Relaxed point defects in Zn2TiO4 (C2/m)

Each is one defect in a periodic cell, named by the atoms that it adds and removes. Nearby atoms may have rearranged, and its site needn't be the most stable one. Unless it was free, the lattice is the bulk crystal's, which may come from another functional.

O in place of one Zn atom (O41Ti10Zn19, charge -2), loosely relaxed in r2SCAN:
70
Lattice="3.6835 -7.6672 4.7334 3.6835 7.6672 4.7334 -3.1718 0 9.8579" pbc="T T T"
O 0.477 -0.006 1.819
Zn 0.928 -1.449 3
Zn 0.848 1.451 3.001
O -0.348 -1.579 4.448
O -0.345 1.553 4.488
Ti 3.637 -4.553 4.723
Ti 3.669 -1.463 4.742
Ti 3.603 4.656 4.771
O 2.456 -6.06 5.161
O 2.514 -3.107 5.273
O 2.544 -0.034 5.342
O 2.564 3.145 5.369
O 4.528 -4.676 6.482
O 4.568 4.661 6.506
O 4.535 -1.564 6.559
O 4.496 1.538 6.599
Zn 1.259 -3.125 6.651
O -0.723 -0.019 6.727
Zn 1.279 0.019 6.698
Zn 1.258 3.138 6.695
Zn 4.572 -3.147 7.68
Zn 4.522 3.125 7.723
O 1.334 -1.585 7.846
Zn 4.504 -0.021 7.787
O 1.305 -4.635 7.913
Zn -0.811 1.536 7.897
O 1.256 1.594 7.885
O 1.24 4.675 7.912
Zn -0.758 -1.532 7.977
O 3.356 -3.13 9.133
O 3.241 3.068 9.123
O 3.23 -0.024 9.183
Ti 2.205 -1.745 9.56
Ti 2.107 7.536 9.624
Ti 2.109 -4.775 9.688
O 0.727 -0.202 9.727
Ti 1.974 1.439 9.678
Ti 2.149 4.514 9.663
O 6.101 -1.61 9.931
Ti -3.105 0.055 9.881
O 0.974 -3.094 10.141
O 0.965 -6.162 10.229
O 0.932 3.141 10.173
O 0.97 6.148 10.204
O 0.646 0.623 10.938
O 2.857 -1.497 11.41
Zn 4.921 -1.45 11.417
Zn 4.973 1.49 11.381
O 2.995 1.551 11.406
O 2.91 -4.549 11.475
O 2.928 4.58 11.485
Zn -0.255 -2.938 11.567
Zn -0.294 2.871 11.585
Zn 2.09 0.041 12.301
O 5.166 0.021 12.619
Zn 2.898 -3.001 12.707
Zn 2.934 3.026 12.703
O -0.255 -4.544 12.759
O -0.237 4.515 12.787
O -0.268 -1.527 12.904
O -0.394 1.593 13.051
O 1.671 -6.153 14.072
O 1.687 -3.059 14.126
O 1.706 0.027 14.143
O 1.723 3.017 14.134
O 1.638 6.158 14.086
Ti 0.544 1.587 14.623
Zn 3.356 1.526 16.348
Zn 3.401 -1.565 16.351
O 3.36 -0.016 17.555

O in place of one Zn atom (O41Ti10Zn19, charge -4), loosely relaxed in r2SCAN:
70
Lattice="3.6835 -7.6672 4.7334 3.6835 7.6672 4.7334 -3.1718 0 9.8579" pbc="T T T"
O 0.081 0.02 1.86
Zn 0.81 -1.402 2.978
Zn 0.814 1.44 2.993
O -0.381 -1.498 4.481
O -0.38 1.501 4.477
Ti 3.454 -4.461 4.63
Ti 3.459 4.649 4.67
O 2.427 -5.975 5.104
O 2.47 -2.939 5.325
O 2.568 0.018 5.369
O 2.558 3.022 5.367
O 4.468 -4.718 6.372
O 4.566 -1.565 6.518
O 4.58 1.524 6.539
O 4.382 4.757 6.453
Zn 1.333 -0.021 6.744
Zn 1.354 -3.074 6.806
O -0.713 0.011 6.811
Zn 1.347 3.055 6.77
Zn 4.538 -3.191 7.615
Zn 4.332 3.157 7.557
Zn 4.675 -0.025 7.722
O 1.321 -4.651 7.947
Zn -0.768 -1.552 8.021
O 1.259 -1.527 7.994
O 1.35 1.507 7.985
O 1.295 4.589 8.005
Zn -0.643 1.486 8.184
O 3.286 -3.147 9.072
O 3.424 -0.057 9.118
O 3.324 3.11 9.159
Ti 2.176 -4.729 9.745
Ti 2.193 -1.647 9.738
Ti 2.28 1.305 9.714
Ti -2.774 0.217 9.839
Ti 2.125 4.421 9.767
Ti 2.128 7.535 9.78
O 5.895 -1.802 9.852
O -1.039 0.678 10.11
O 0.977 -6.11 10.277
O 1.007 -3.068 10.275
O 1.284 -0.076 10.317
O 1.017 3.008 10.265
O 0.992 6.107 10.283
Zn -0.472 2.318 11.218
O 3.109 1.521 11.444
O 3.045 -4.625 11.475
Zn -0.436 -2.78 11.48
O 3.079 -1.598 11.463
Zn 5.146 -1.52 11.528
Zn 5.202 1.456 11.465
O 2.987 4.581 11.519
Zn 2.89 -0.034 12.619
O -0.572 -4.276 12.749
Zn 2.905 -3.106 12.697
O 4.942 -0.008 12.743
Zn 2.96 3.007 12.707
O -0.299 4.429 12.75
O -0.421 -1.421 12.891
O -0.431 1.519 12.98
O 1.281 -5.683 13.459
O 1.614 -2.948 14.026
O 1.709 0.018 14.065
O 1.715 3.007 14.091
O 1.594 6.068 14.074
Ti 0.474 -1.438 14.522
Ti 0.568 1.574 14.555
Zn 3.407 -1.621 16.409
Zn 3.536 1.683 16.566
O 3.499 -0.032 17.578

O in place of one Zn atom (O41Ti10Zn19, charge +1, atomic moments summing to 0.9 μB), loosely relaxed in r2SCAN:
70
Lattice="3.6835 -7.6672 4.7334 3.6835 7.6672 4.7334 -3.1718 0 9.8579" pbc="T T T"
O 0.345 0.061 1.834
Zn 0.707 -1.452 2.91
Zn 0.859 1.522 2.959
O -0.395 1.493 4.406
Ti 3.594 -4.556 4.691
Ti 3.59 4.612 4.751
Ti 3.81 -1.478 4.945
Ti -1.507 0.001 4.922
O 2.496 -2.965 5.17
O 2.528 -0.062 5.245
O 2.56 3.135 5.347
O 4.521 -4.586 6.43
O 4.554 4.676 6.53
Zn 1.288 -3.075 6.633
O 4.54 -1.53 6.624
O 4.47 1.535 6.576
O -0.75 -0.02 6.711
Zn 1.332 -0.009 6.704
Zn 1.295 3.039 6.729
Zn 4.609 -3.156 7.744
Zn 4.556 3.113 7.714
O 1.31 -4.625 7.856
O 1.287 -1.551 7.92
Zn 4.504 0.059 7.858
Zn -0.795 1.518 7.931
O 1.267 4.603 7.924
Zn -0.745 -1.548 7.967
O 1.244 1.494 7.968
O 3.35 -3.135 9.134
O 3.317 3.088 9.144
O 3.161 -0.012 9.193
O 3.269 6.128 9.166
O -2.008 -1.47 9.371
Ti 2.262 -1.727 9.61
Ti 2.252 1.695 9.635
Ti 2.074 -4.723 9.662
Ti 2.027 4.668 9.712
O 6.089 1.694 9.848
O 6.121 -1.609 9.896
Ti -3.096 0.034 9.855
O 1.003 -3.145 10.093
O 0.939 -6.151 10.187
O 0.965 3.068 10.179
O 0.937 6.135 10.202
O 0.747 -0.228 10.311
Zn -0.37 -3.091 11.348
O -0.116 -0.163 11.333
O 2.952 -4.625 11.426
O 2.937 -1.562 11.407
Zn 5.003 -1.545 11.412
O 2.893 1.512 11.439
Zn 5.042 1.482 11.409
O 2.934 4.593 11.453
Zn -0.279 2.936 11.573
O -0.117 -1.243 12.191
Zn 2.87 -3.088 12.637
Zn 2.884 -0.037 12.642
O 4.928 -0.021 12.642
O -0.242 -4.507 12.708
Zn 2.922 3.051 12.675
O -0.229 4.542 12.783
O -0.388 1.637 12.991
O 1.628 -2.943 14.031
O 1.657 -6.126 14.089
O 1.71 0.004 14.119
O 1.733 3.053 14.148
Ti 0.55 1.549 14.564
Zn 3.337 1.538 16.31
Zn 3.492 -1.514 16.439
O 3.336 0.032 17.574

O in place of one Zn atom (O41Ti10Zn19, charge -1, atomic moments summing to 0.9 μB), loosely relaxed in r2SCAN:
70
Lattice="3.6835 -7.6672 4.7334 3.6835 7.6672 4.7334 -3.1718 0 9.8579" pbc="T T T"
O 0.335 -0.003 1.827
Zn 0.89 -1.444 2.967
Zn 0.851 1.444 2.979
Ti 3.617 -4.555 4.721
Ti 3.595 4.629 4.744
Ti -1.534 -0.066 4.907
O 2.51 -3.096 5.263
O 2.539 -0.015 5.326
O 2.543 3.12 5.323
O 4.52 -4.67 6.472
O 4.54 4.658 6.484
O 4.494 -1.559 6.55
O 4.471 1.551 6.585
Zn 1.282 -3.09 6.665
O -0.738 -0.015 6.71
Zn 1.319 -0.005 6.738
Zn 1.277 3.088 6.693
Zn 4.553 -3.139 7.666
Zn 4.536 3.138 7.711
Zn 4.453 -0.016 7.761
O 1.308 -4.622 7.906
Zn -0.81 -1.55 7.935
O 1.256 -1.575 7.91
Zn -0.813 1.526 7.922
O 1.235 1.557 7.924
O 1.242 4.636 7.907
O 3.333 -3.144 9.122
O 3.236 3.085 9.109
O 3.27 6.137 9.131
O 3.268 -6.176 9.156
O 3.151 -0.009 9.165
Ti 2.229 -1.755 9.591
Ti 2.152 1.627 9.645
Ti 2.056 -4.751 9.7
Ti 2.048 4.622 9.689
O 6.082 -1.628 9.881
Ti -3.135 0.032 9.853
O 6.111 1.624 9.853
O 0.686 -0.227 9.997
O 0.932 -6.155 10.226
O 0.977 -3.135 10.16
O 0.932 3.134 10.168
O 0.957 6.134 10.225
O 0.91 0.533 11.069
O 2.936 -4.597 11.448
O 2.905 -1.542 11.394
Zn 5.017 -1.498 11.422
Zn 5.095 1.496 11.425
O 3.056 1.591 11.387
O 2.945 4.583 11.441
Zn -0.272 -2.919 11.565
Zn -0.288 2.902 11.598
Zn 2.759 0.029 12.547
Zn 2.879 -3.046 12.67
O 4.89 -0.006 12.663
Zn 2.944 3.056 12.698
O -0.253 -4.533 12.75
O -0.244 4.528 12.764
O -0.335 -1.518 12.897
O -0.404 1.562 12.99
O 1.666 -6.172 14.09
O 1.68 -3.042 14.102
O 1.724 0.016 14.127
O 1.701 3.022 14.099
O 1.648 6.17 14.089
Ti 0.501 -1.467 14.543
Ti 0.531 1.55 14.579
Zn 3.341 -1.547 16.339
Zn 3.324 1.536 16.346
O 3.328 -0.006 17.553

O in place of one Zn atom (O41Ti10Zn19, charge -3, atomic moments summing to 0.9 μB), loosely relaxed in r2SCAN:
70
Lattice="3.6835 -7.6672 4.7334 3.6835 7.6672 4.7334 -3.1718 0 9.8579" pbc="T T T"
O 0.195 -0.01 1.842
Zn 0.824 -1.45 2.982
Zn 0.819 1.426 2.989
O -0.386 -1.513 4.465
O -0.378 1.521 4.465
Ti 3.442 -4.441 4.703
Ti 3.515 4.645 4.683
O 2.439 -6.005 5.143
O 2.444 -2.979 5.319
O 2.576 0.007 5.349
O 2.556 3.052 5.347
O 4.462 -4.702 6.407
O 4.54 -1.589 6.519
O 4.571 1.509 6.53
O 4.448 4.702 6.457
Zn 1.342 -0.016 6.727
Zn 1.332 -3.063 6.813
O -0.695 0.014 6.779
Zn 1.345 3.071 6.756
Zn 4.388 3.116 7.585
Zn 4.543 -3.179 7.669
Zn 4.597 -0.041 7.715
O 1.304 -4.633 7.957
Zn -0.764 -1.528 7.996
O 1.268 -1.517 7.986
O 1.382 1.516 7.957
O 1.293 4.599 7.987
Zn -0.624 1.518 8.098
O 3.294 -3.131 9.107
O 3.395 -0.053 9.155
O 3.343 3.124 9.159
Ti 2.169 -4.724 9.74
Ti 2.171 -1.638 9.744
Ti 2.213 1.312 9.729
Ti 2.161 4.438 9.734
Ti -2.894 0.157 9.828
Ti 2.121 7.539 9.756
O 6.003 -1.73 9.87
O -1.054 0.841 10.014
O 1.022 3.021 10.237
O 0.982 -6.123 10.278
O 1.003 -3.073 10.265
O 1.203 -0.071 10.309
O 0.978 6.133 10.266
Zn -0.44 2.514 11.314
O 3.028 -4.62 11.493
Zn -0.383 -2.843 11.526
O 3.051 -1.584 11.476
Zn 5.111 -1.528 11.494
O 3.071 1.534 11.451
Zn 5.141 1.492 11.462
O 2.97 4.599 11.512
Zn 2.906 -0.017 12.631
Zn 2.909 -3.091 12.714
O 4.962 -0.003 12.709
Zn 2.941 3.034 12.699
O -0.475 -4.38 12.767
O -0.285 4.429 12.754
O -0.401 -1.467 12.906
O -0.42 1.512 12.967
O 1.287 -5.834 13.53
O 1.618 -3.007 14.06
O 1.717 0.008 14.076
O 1.712 3.009 14.094
O 1.631 6.111 14.087
Ti 0.5 -1.425 14.523
Ti 0.552 1.587 14.548
Zn 3.383 -1.636 16.376
Zn 3.488 1.595 16.516
O 3.425 -0.071 17.583

O in place of one Ti atom (O41Ti9Zn20, charge -2), loosely relaxed in r2SCAN:
70
Lattice="3.6835 -7.6672 4.7334 3.6835 7.6672 4.7334 -3.1718 0 9.8579" pbc="T T T"
O 0.686 0.189 1.883
Zn 0.773 -1.53 2.971
Zn 0.993 1.764 3.246
O -0.408 -1.495 4.424
Ti 3.633 -1.516 4.808
O 2.353 2.826 5.026
O 2.511 -3.036 5.219
O 2.466 -0.038 5.202
O 3.328 -7.424 5.529
O 2.686 -6.124 5.478
O 4.464 -1.557 6.529
O 4.433 1.526 6.502
O 4.323 4.555 6.549
O 4.502 -4.441 6.636
Zn 1.352 3.092 6.587
Zn 1.325 -3.057 6.67
O -0.806 0.009 6.722
Zn 1.282 -0.004 6.654
Zn 4.638 -0.011 7.794
O 1.321 1.548 7.838
Zn 4.525 3.031 7.754
O 1.318 4.588 7.84
O 1.19 -4.578 7.893
Zn -0.842 -1.515 7.948
O 1.22 -1.52 7.881
Zn -0.754 1.539 7.914
Zn 4.751 -2.931 8.003
O 3.209 -6.159 9.125
O 3.136 -3.071 9.066
O 3.277 -0.026 9.118
O 3.314 3.041 9.181
O -1.772 -1.85 9.514
O -1.63 2.004 9.477
Ti 2.105 -7.639 9.623
Ti 2.117 -1.52 9.618
Ti 2.108 1.553 9.622
Ti 2.104 4.632 9.639
Ti 2.008 -4.551 9.681
O 5.774 -2.134 9.68
O 0.935 0.025 10.114
O 1.003 3.073 10.122
O 0.934 6.106 10.092
O 0.914 -3.092 10.231
Zn 5.021 -1.54 11.278
O 2.959 -4.597 11.388
O 2.923 -1.545 11.391
Zn -0.394 -0.015 11.449
O 2.918 1.509 11.43
Zn -0.347 3.013 11.445
O 2.933 4.627 11.401
Zn 4.939 1.535 11.484
Zn -0.43 -3.064 11.567
Zn 2.945 -3.068 12.624
O 4.947 -0.072 12.569
Zn 2.867 -0.044 12.636
Zn 2.808 3.097 12.6
O -0.057 4.541 12.632
O -0.429 -1.496 12.733
O -0.263 1.483 12.686
O -0.312 -4.599 12.867
O 1.696 -2.947 14.032
O 1.651 -0.041 14.058
O 1.691 2.973 14.104
Ti 0.565 4.651 14.493
Ti 0.739 -4.522 14.619
Ti 0.543 1.523 14.581
O 4.586 1.531 14.866
Zn 3.439 -1.499 16.305
Zn 3.447 1.528 16.383
O 3.379 -0.008 17.449

O in place of one Ti atom (O41Ti9Zn20, charge -4), loosely relaxed in r2SCAN:
70
Lattice="3.6835 -7.6672 4.7334 3.6835 7.6672 4.7334 -3.1718 0 9.8579" pbc="T T T"
O -0.346 0 1.582
O 0.943 0.001 2.303
Zn 1.163 -1.696 3.435
Zn 1.168 1.707 3.438
O 2.368 -2.805 5.033
O 2.346 2.784 5.028
O 2.496 -0.002 5.128
Zn 1.322 -3.166 6.573
O 4.441 -1.557 6.575
Zn 1.324 0.006 6.615
O 4.449 1.558 6.562
Zn 1.311 3.163 6.573
O 4.369 4.576 6.635
O 4.327 -4.578 6.65
O -0.838 0.009 6.7
Zn 2.035 -6.196 6.783
O 1.241 -1.572 7.747
O 1.226 -4.689 7.79
O 1.233 1.574 7.755
O 1.229 4.688 7.786
Zn -0.779 -1.546 7.908
Zn 4.664 0.001 7.878
Zn -0.797 1.554 7.925
Zn 4.716 -3.001 7.995
Zn 4.728 2.997 7.982
O 3.173 -6.163 9.069
O 3.121 -3.078 9.061
O 3.201 0.008 9.085
O 3.142 3.086 9.056
O 3.175 6.152 9.076
Ti 1.996 -4.518 9.631
Ti 2.052 -1.474 9.593
Ti 2.058 1.599 9.592
Ti 1.996 4.622 9.64
O 5.78 -2.197 9.734
O 5.785 2.182 9.729
O 0.774 -0.006 9.92
O 0.81 -3.115 10.008
O 0.837 3.127 10.012
O 2.881 -4.569 11.366
Zn -0.456 -2.999 11.417
O 2.582 -1.529 11.373
O 2.582 1.525 11.372
Zn -0.501 2.982 11.364
O 2.897 4.567 11.362
Zn 5.697 -1.462 11.506
Zn -0.297 -0.003 11.483
Zn 2.882 0 12.53
Zn 2.882 -3.011 12.592
O 4.827 -0.002 12.595
Zn 2.877 3.011 12.589
O -0.167 4.46 12.644
O -0.136 -4.495 12.654
O -0.119 -1.529 12.686
O -0.12 1.531 12.672
O 1.755 -2.987 14.143
O 1.764 0.001 14.103
O 1.747 2.989 14.135
O 1.858 5.795 14.149
O 1.911 -5.772 14.214
Ti 5.72 0.049 14.367
Ti 0.557 -4.635 14.574
Ti 0.634 -1.523 14.637
Ti 0.626 1.519 14.62
Ti 0.566 4.633 14.563
O 4.57 -1.541 14.867
O 4.567 1.54 14.85
Zn 3.47 -1.541 16.414
Zn 3.446 1.523 16.373
O 3.385 0.004 17.472

O in place of one Ti atom (O41Ti9Zn20, charge -1, atomic moments summing to 0.9 μB), loosely relaxed in r2SCAN:
70
Lattice="3.6835 -7.6672 4.7334 3.6835 7.6672 4.7334 -3.1718 0 9.8579" pbc="T T T"
O 0.656 0.183 1.814
Zn 0.761 -1.544 2.973
Zn 0.986 1.768 3.246
Ti 3.616 -1.491 4.777
O 2.366 2.832 5.035
O 2.529 -3.001 5.237
O 2.485 -0.025 5.231
O 3.343 -7.43 5.476
O 2.687 -6.159 5.458
O 4.514 -1.545 6.533
O 4.489 1.526 6.507
O 4.341 4.554 6.541
O 4.499 -4.442 6.635
Zn 1.358 3.081 6.596
Zn 1.316 -3.067 6.668
O -0.808 0.005 6.727
Zn 1.267 -0.011 6.656
Zn 4.559 -0.01 7.77
O 1.334 1.542 7.843
Zn 4.518 3.045 7.761
O 1.317 4.583 7.847
O 1.209 -4.592 7.886
Zn -0.823 -1.528 7.947
O 1.235 -1.529 7.88
Zn -0.734 1.538 7.918
Zn 4.754 -2.952 8.019
O 3.208 -6.164 9.116
O 3.144 -3.076 9.078
O 3.276 -0.026 9.136
O 3.318 3.04 9.191
O 3.275 6.168 9.16
O -1.79 -1.822 9.496
O -1.646 2.006 9.459
Ti 2.1 -7.634 9.63
Ti 2.102 -1.516 9.626
Ti 2.111 1.567 9.632
Ti 2.102 4.637 9.645
Ti 2.024 -4.543 9.68
O 5.785 -2.099 9.676
O 0.931 0.018 10.11
O 0.999 3.075 10.127
O 0.933 6.115 10.111
O 0.908 -3.1 10.223
Zn 4.987 -1.563 11.271
O 2.967 -4.604 11.384
O 2.907 -1.555 11.398
O 2.917 1.504 11.436
Zn -0.346 3.006 11.45
O 2.936 4.618 11.403
Zn -0.36 -0.023 11.466
Zn 4.943 1.515 11.493
Zn -0.426 -3.06 11.562
Zn 2.945 -3.083 12.625
Zn 2.873 -0.051 12.638
O 4.948 -0.09 12.57
Zn 2.832 3.088 12.607
O -0.068 4.537 12.635
O -0.442 -1.492 12.746
O -0.286 1.473 12.693
O -0.314 -4.582 12.889
O 1.703 -2.931 14.039
O 1.645 -0.026 14.05
O 1.693 2.98 14.099
Ti 0.569 4.665 14.491
Ti 0.759 -4.494 14.618
Ti 0.552 1.54 14.567
O 4.586 1.52 14.886
Zn 3.4 -1.536 16.28
Zn 3.448 1.574 16.392
O 3.323 -0.011 17.445

O in place of one Ti atom (O41Ti9Zn20, charge -3, atomic moments summing to 0.9 μB), loosely relaxed in r2SCAN:
70
Lattice="3.6835 -7.6672 4.7334 3.6835 7.6672 4.7334 -3.1718 0 9.8579" pbc="T T T"
O -0.298 0.001 1.455
O 0.872 0.001 2.171
Zn 1.171 -1.727 3.48
Zn 1.175 1.743 3.476
O 2.147 -5.536 5.041
O 2.333 -2.797 5.024
O 2.323 2.785 5.024
O 2.137 5.522 5.044
O 2.478 -0.002 5.111
O 4.357 -4.576 6.643
Zn 1.319 -3.157 6.579
O 4.427 -1.549 6.576
Zn 1.376 0.002 6.648
O 4.434 1.555 6.569
Zn 1.309 3.154 6.579
O 4.373 4.58 6.632
O -0.8 0.002 6.681
O 1.186 -4.66 7.806
O 1.267 -1.574 7.761
O 1.264 1.574 7.767
O 1.185 4.655 7.807
Zn -0.741 -1.541 7.927
Zn 4.673 0.005 7.881
Zn -0.75 1.539 7.934
Zn 4.717 -2.995 7.984
Zn 4.726 3.006 7.972
O 3.158 -6.166 9.007
O 3.152 6.154 9.008
O 3.149 -3.089 9.072
O 3.222 0.005 9.1
O 3.166 3.092 9.072
O -1.768 1.874 9.464
Ti 1.995 -4.522 9.629
Ti 2.075 -1.486 9.6
Ti 2.084 1.589 9.599
Ti 1.996 4.609 9.635
O 0.799 -0.005 9.903
O 0.826 -3.111 10.029
O 0.851 3.119 10.032
O 2.872 -4.601 11.36
Zn -0.453 -3.008 11.425
O 2.589 -1.528 11.385
O 2.592 1.522 11.384
Zn -0.467 3.006 11.398
O 2.883 4.597 11.36
Zn 5.577 -1.488 11.519
Zn -0.243 -0.001 11.468
Zn 5.58 1.485 11.52
Zn 2.879 -0.002 12.546
Zn 2.844 -3.036 12.576
O 4.841 -0.004 12.554
Zn 2.843 3.032 12.573
O -0.16 -4.505 12.681
O -0.18 -1.508 12.674
O -0.179 1.512 12.663
O -0.175 4.496 12.675
O 1.733 -2.989 14.131
O 1.743 0 14.101
O 1.725 2.991 14.124
O 1.884 5.81 14.166
Ti 5.738 0.042 14.389
Ti 0.595 -4.644 14.588
Ti 0.597 4.644 14.58
Ti 0.626 -1.528 14.66
Ti 0.62 1.525 14.654
O 4.578 -1.524 14.85
O 4.573 1.521 14.838
Zn 3.48 -1.528 16.397
Zn 3.471 1.528 16.377
O 3.389 0.006 17.467

O in place of one Ti atom (O41Ti9Zn20, charge +1, atomic moments summing to 2.7 μB), loosely relaxed in r2SCAN:
70
Lattice="3.6835 -7.6672 4.7334 3.6835 7.6672 4.7334 -3.1718 0 9.8579" pbc="T T T"
O 0.887 0.014 2.016
Zn 0.871 -1.581 3.118
Zn 0.831 1.651 3.056
O -0.411 1.494 4.457
Ti 3.65 1.688 4.735
O 3.701 -6.914 4.774
Ti 3.687 -4.21 4.779
O 2.633 -6.041 5.147
O 2.457 -2.962 5.249
O 2.438 2.981 5.225
O 2.517 0.023 5.278
O 4.517 1.545 6.514
O 4.487 -4.47 6.589
O 4.528 -1.557 6.55
O 4.444 4.612 6.557
Zn 1.269 -3.097 6.71
O -0.849 -0.06 6.725
Zn 1.242 -0.035 6.675
Zn 1.233 2.988 6.672
Zn 4.498 3.067 7.734
O 1.298 -4.678 7.842
Zn 4.532 0.001 7.756
Zn -0.803 -1.608 7.921
O 1.24 -1.558 7.889
Zn -0.877 1.441 7.934
O 1.178 1.474 7.913
O 1.291 4.541 7.861
Zn 4.763 -2.973 8.051
O 3.223 -3.133 9.126
O 3.242 -0.037 9.112
O 3.268 3.004 9.146
O 3.285 6.09 9.219
O -1.849 -1.723 9.441
Ti 2.096 -7.62 9.646
Ti 2.098 4.649 9.645
Ti 2.077 -4.546 9.654
O 5.824 -1.918 9.661
Ti 2.074 -1.47 9.654
Ti 2.095 1.578 9.652
O 0.919 3.01 10.138
O 0.914 6.095 10.08
O 0.912 -3.118 10.153
O 0.924 -0.042 10.192
Zn 4.998 -1.626 11.307
O 2.926 -1.574 11.411
Zn 5.039 1.441 11.409
O 2.98 1.47 11.409
O 2.902 4.531 11.424
O 2.83 -4.673 11.484
Zn -0.313 3.031 11.542
Zn -0.341 -3.022 11.552
Zn -0.346 -0.02 11.563
O 5.048 -0.113 12.535
Zn 2.934 -3.09 12.625
Zn 2.947 -0.054 12.636
Zn 2.909 2.994 12.638
O -0.159 4.56 12.712
O -0.273 -4.542 12.837
O -0.282 -1.532 12.841
O -0.298 1.522 12.793
O 1.76 -2.986 14.106
O 1.719 0.021 14.078
O 1.692 3.049 14.081
O 1.614 -6.053 14.282
Ti 0.552 -1.307 14.626
Ti 0.601 4.735 14.578
O 4.57 1.477 14.823
Zn 3.377 -1.591 16.226
Zn 3.369 1.645 16.262
O 3.303 0.009 17.321

Zn in place of one O atom (O39Ti10Zn21, charge +2), loosely relaxed in r2SCAN:
70
Lattice="3.6835 -7.6672 4.7334 3.6835 7.6672 4.7334 -3.1718 0 9.8579" pbc="T T T"
Zn 0.199 -1.102 2.228
Zn 0.699 1.278 2.744
Zn 1.479 -1.574 4.336
Ti 3.639 -4.618 4.726
Ti 3.572 1.558 4.714
O 2.538 -6.137 5.233
O 2.526 -3.028 5.242
O 2.523 -0.039 5.245
O 2.548 3.107 5.236
O 2.612 6.277 5.36
O 4.501 -4.673 6.5
O 4.441 1.587 6.501
O 4.561 4.738 6.458
O 4.535 -1.559 6.555
O -0.681 0.004 6.595
Zn 1.29 3.074 6.65
Zn 1.394 -3.08 6.774
Zn 1.356 0.052 6.752
Zn 4.347 0.034 7.676
Zn 4.445 3.185 7.659
Zn 4.511 -3.146 7.751
Zn -0.778 -1.519 7.816
O 1.276 4.632 7.821
O 1.246 -4.624 7.894
O 1.281 -1.51 7.903
Zn -0.808 1.513 7.86
O 1.227 1.576 7.915
O 3.299 6.142 8.893
O 3.267 -6.101 9.042
O 3.247 3.048 9.102
O 3.278 -3.064 9.158
O 3.211 0.036 9.176
Ti 2.057 -7.547 9.607
Ti 2.198 -4.534 9.605
Ti 2.143 1.593 9.643
Ti 2.043 4.624 9.614
Ti 1.916 -1.462 9.735
O 0.983 6.153 10.148
O 0.948 -6.153 10.165
O 0.91 -3.052 10.16
O 0.833 -0.015 10.232
O 0.941 3.151 10.17
Zn 4.806 -1.526 11.265
O 3.014 4.634 11.331
O 2.919 -4.61 11.405
Zn 4.938 1.54 11.365
O 2.885 1.567 11.428
O 2.846 -1.526 11.461
Zn -0.262 -3.001 11.637
Zn -0.507 -0.048 11.623
Zn -0.322 3.034 11.563
Zn 2.927 -3.099 12.627
Zn 2.885 0.046 12.626
O 4.938 -0.004 12.562
Zn 2.901 3.128 12.599
O -0.331 -4.579 12.812
O -0.253 1.52 12.813
O -0.315 4.603 12.814
O -0.139 -1.52 12.907
O 1.644 -6.147 14.031
O 1.638 6.203 13.964
O 1.801 -3.109 14.144
O 1.7 3.099 14.067
O 1.812 0.047 14.182
Ti 0.618 4.56 14.516
Ti 0.906 -1.526 14.579
Zn 3.256 1.638 16.164
Zn 3.436 -1.569 16.3
O 3.294 0.051 17.415
Ti 4.119 0.052 19.031

Zn in place of one O atom (O39Ti10Zn21, charge +4), loosely relaxed in r2SCAN:
70
Lattice="3.6835 -7.6672 4.7334 3.6835 7.6672 4.7334 -3.1718 0 9.8579" pbc="T T T"
Zn -0.56 -0.098 2.544
Zn 1.203 2.017 3.601
Zn 1.231 -2.066 3.659
O 2.44 -2.991 5.117
O 2.436 2.994 5.102
O 2.57 -0.002 5.185
O 2.778 -6.355 5.58
O 2.747 6.317 5.55
O 4.529 -1.537 6.476
O 4.522 1.53 6.471
O 4.559 -4.577 6.574
Zn 1.304 -3.066 6.633
Zn 1.296 0.001 6.587
Zn 1.307 3.066 6.626
O 4.556 4.577 6.571
O -0.759 0.002 6.666
Zn 4.36 -0.002 7.649
Zn 4.503 2.997 7.749
O 1.232 -4.596 7.823
Zn 4.522 -3.003 7.764
O 1.296 -1.521 7.832
O 1.311 1.524 7.829
O 1.217 4.604 7.809
Zn -0.748 -1.545 7.902
Zn -0.724 1.544 7.914
O 3.227 -6.29 8.889
O 3.235 6.245 8.885
O 3.263 -3.057 9.145
O 3.253 3.077 9.132
O 3.298 -0.002 9.184
O -1.971 -1.499 9.366
O -1.973 1.5 9.354
Ti 2.035 -4.517 9.587
Ti 2.058 -1.485 9.594
Ti 2.069 1.559 9.604
Ti 2.034 4.589 9.567
O 0.895 0.016 10.05
O 0.917 -6.134 10.119
O 0.894 -3.102 10.1
O 0.907 3.117 10.099
O 0.926 6.15 10.116
Zn 4.749 -1.617 11.205
O 2.92 -4.664 11.338
Zn 4.803 1.6 11.263
O 2.922 4.66 11.334
O 2.775 -1.556 11.421
O 2.807 1.56 11.415
Zn -0.253 -3.146 11.594
Zn -0.236 3.147 11.598
Zn 0.081 -0.011 11.712
O 4.897 -0.014 12.506
Zn 2.847 -3.138 12.582
Zn 2.931 0.003 12.609
Zn 2.86 3.138 12.585
O -0.223 1.541 12.745
O -0.217 -1.551 12.755
O -0.322 -4.67 12.917
O -0.305 4.674 12.905
O 1.713 -3.124 14.112
O 1.719 0.001 14.052
O 1.711 3.113 14.104
Ti 5.683 0.031 14.475
Ti 0.63 -1.514 14.591
Ti 0.614 1.516 14.587
Ti 0.651 -4.619 14.671
Ti 0.644 4.606 14.672
Zn 3.402 -1.602 16.271
Zn 3.394 1.607 16.278
O 3.307 0.002 17.466
Ti 4.182 -0.001 19.037
